Relaxed surfaces of Gd2Si2O7 (C2/m)

Miller indices refer to the conventional cell with roughly a = 6.9 Å, b = 9.1 Å, c = 4.8 Å, beta = 101.7°. A slab's termination, or an adsorbate's site, needn't be the most stable one. Unless it was free, the lattice is the bulk crystal's, which may come from another functional.

A (110) slab (4 Gd, 14 O and 4 Si atoms), relaxed in r2SCAN:
22
Lattice="4.7483 0 0 0.6953 5.698 0 0 0 25.0389" pbc="T T F"
O 2.225 1.936 7.702
O 4.322 5.276 7.971
Gd 0.636 3.364 8.217
Si 3.037 0.912 8.655
O 4.227 1.854 9.329
O 2.1 0.44 9.956
O 1.465 3.777 10.208
Si 2.35 4.921 10.976
Gd 4.907 2.194 11.48
O 3.612 4.196 11.692
O 0.745 0.035 12.065
O 3.308 1.559 12.974
O 1.135 3.097 13.348
Gd 4.589 5.099 13.56
Si 2.398 2.372 14.064
O 3.283 3.515 14.831
O 1.953 1.154 15.083
O 5.269 5.438 15.711
Si 1.016 0.682 16.385
Gd 4.112 3.929 16.823
O 0.426 2.016 17.069
O 2.522 5.356 17.338

A (20-1) slab (16 Gd, 56 O and 16 Si atoms), relaxed in r2SCAN with the first 34 atoms held:
88
Lattice="6.9924 0 0 -2.102 13.8259 0 0 0 27.6282" pbc="T T F"
O 4.621 2.039 12.163
Si 3.392 3.095 12.227
O 3.57 8.952 12.163
Si 2.341 10.008 12.227
Gd -0.113 2.436 12.283
Si 0.011 6 12.339
Gd 3.516 6.659 12.283
Gd -1.164 9.349 12.283
Si -1.04 12.913 12.339
Gd 2.465 13.572 12.283
O 6.825 0.144 12.403
O 5.774 7.057 12.403
O -0.392 4.58 13.036
O 1.354 6.612 13.036
O -1.443 11.493 13.036
O 0.303 13.525 13.036
O 3.077 3.365 13.814
O 2.026 10.278 13.814
O 4.8 0.118 14.592
O 6.547 2.149 14.592
O 3.75 7.031 14.592
O 5.496 9.062 14.592
O -0.671 6.586 15.226
O -1.722 13.499 15.226
Gd 2.639 0.071 15.345
Si 6.144 0.729 15.289
Gd 6.268 4.293 15.345
Gd 1.588 6.984 15.345
Si 5.093 7.642 15.289
Gd 5.217 11.206 15.345
Si 2.763 3.635 15.401
Si 1.712 10.548 15.401
O 1.534 4.691 15.465
O 0.483 11.604 15.465
O 5.514 0.52 7.915
O 6.087 5.14 8.614
O 1.863 0.136 8.655
O 0.849 7.162 8.678
O 5.058 11.816 8.675
O 1.771 4.581 8.811
O 0.728 11.462 8.762
Gd 2.972 12.317 8.829
O 4.013 2.574 9.038
Si 0.537 5.643 9.145
O 2.952 9.558 9.116
Si 5.195 1.419 9.203
Gd 1.684 2.172 9.199
Gd 4.075 4.799 9.241
Gd 0.698 9.229 9.24
Si -0.544 12.462 9.16
Si 3.991 8.629 9.827
O 6.514 2.13 9.928
O 3.713 7.076 10.014
O 5.494 9.084 10.025
O 4.614 0.208 10.173
O 0.446 5.646 10.813
O -0.598 12.496 10.821
O 2.047 2.541 11.473
O 3.8 4.527 11.512
O 1.016 9.331 11.515
O 2.716 11.395 11.497
O 2.388 2.248 16.131
O 4.088 4.312 16.113
O 1.304 9.116 16.116
O 3.057 11.101 16.155
O 5.702 1.147 16.807
O 4.658 7.997 16.815
O 0.489 13.434 17.455
O -0.39 4.558 17.603
O 1.39 6.566 17.614
O -1.41 11.512 17.7
Si 1.113 5.014 17.801
Gd 4.406 4.413 18.389
Gd 1.028 8.844 18.387
Gd 3.42 11.47 18.429
Si -0.092 12.224 18.425
Si 5.648 1.181 18.468
O 2.152 4.085 18.512
Si 4.566 8 18.484
O 1.091 11.068 18.59
Gd 2.131 1.326 18.799
O 3.332 9.062 18.817
O 4.375 2.18 18.867
O 4.255 6.48 18.95
O 0.045 1.826 18.954
O -0.983 8.502 19.015
O 3.241 13.506 18.972
O -0.411 13.123 19.713

A (111) slab (8 Gd, 28 O and 8 Si atoms), relaxed in r2SCAN:
44
Lattice="5.7403 0 0 0.922 7.8262 0 0 0 27.9669" pbc="T T F"
O 4.263 1.086 8.005
O 3.158 4.809 8.284
Gd 4.832 3.461 8.607
O 1.806 7.122 8.767
Si 5.368 0.388 8.997
O 0.617 4.802 9.14
Si 2.064 5.484 9.249
O 0.517 1.723 9.345
Gd 2.548 1.014 9.651
O 5.325 7.55 10.121
O 3.808 2.7 10.482
O 2.638 5.474 10.793
O 2.012 0.335 11.74
Gd 4.533 6.396 11.839
Si 4.47 2.848 11.975
O 5.351 4.221 12.025
O 5.419 1.571 12.292
Si 0.729 0.397 12.751
Gd 1.701 4.663 12.836
O 0.821 6.814 12.795
O 3.262 2.947 13.057
O 3.378 5.932 13.73
O 1.203 0.792 14.252
O 1.319 3.777 14.926
Gd 2.881 2.06 15.148
Si 3.852 6.326 15.232
O 4.682 7.736 15.187
O 4.902 5.152 15.69
O 4.971 2.503 15.957
Si 5.852 3.876 16.008
Gd 0.049 0.328 16.145
O 2.57 6.388 16.243
O 1.944 1.249 17.191
O 0.773 4.023 17.501
O 5.919 6.999 17.862
Gd 2.034 5.709 18.332
O 4.065 5 18.637
Si 2.518 1.239 18.734
O 3.965 1.921 18.843
Si 4.955 6.334 18.985
O 3.698 7.426 19.215
Gd 5.49 3.262 19.377
O 1.424 1.913 19.699
O 6.059 5.637 19.977

A (31-1) slab (10 Gd, 35 O and 10 Si atoms), relaxed in r2SCAN with the first 17 atoms held:
55
Lattice="6.9924 0 0 -3.1892 9.7706 0 0 0 25.1957" pbc="T T F"
O 0.605 6.207 10.789
Gd 3.69 8.417 10.853
Si 0.202 7.774 11.006
Si 3.814 5.05 12.023
Gd 0.327 4.407 12.176
O 3.411 6.617 12.24
O 4.8 1.572 12.319
O 2.585 4.067 12.414
O -0.112 8.015 12.598
O 0.38 2.192 12.781
O 5.157 4.687 12.877
Gd 2.639 1.852 13.019
O 3.357 9.413 12.956
Si 6.144 1.209 13.173
Si -0.426 8.256 14.189
Gd 3.079 7.613 14.343
O 2.36 0.052 14.406
O 0.698 7.491 8.023
Gd -1.415 8.53 8.032
O 4.408 0.279 8.202
O 2.688 5.163 8.318
O -1.675 6.07 8.273
O 1.463 0.909 8.418
O 4.859 3.475 8.49
O 3.309 8.273 8.573
Si 1.728 8.6 8.58
Gd 0.55 5.194 8.665
Si 4.222 4.939 8.775
Si 1.093 1.675 9.807
Gd 4.639 1.775 9.844
O 0.634 3.275 9.88
O -1.142 8.231 10.226
O 1.442 8.626 10.348
O -0.242 0.862 10.351
O 4.253 4.939 10.458
O 2.445 1.529 10.761
O 0.52 4.73 14.435
O 5.705 1.32 14.738
O 3.207 5.397 14.845
O -1.666 7.404 14.848
O 0.918 7.799 14.969
O 2.332 2.984 15.316
Gd 5.319 4.484 15.352
Si 1.872 4.584 15.389
Si 5.736 1.32 16.42
Gd 2.415 1.065 16.531
Si -1.951 7.43 16.615
O 3.46 7.758 16.623
O 5.099 2.784 16.706
O 1.503 5.351 16.778
O 4.64 0.19 16.922
O 0.277 1.096 16.877
O -1.443 5.98 16.994
Gd 1.192 7.5 17.164
O -0.922 8.539 17.172
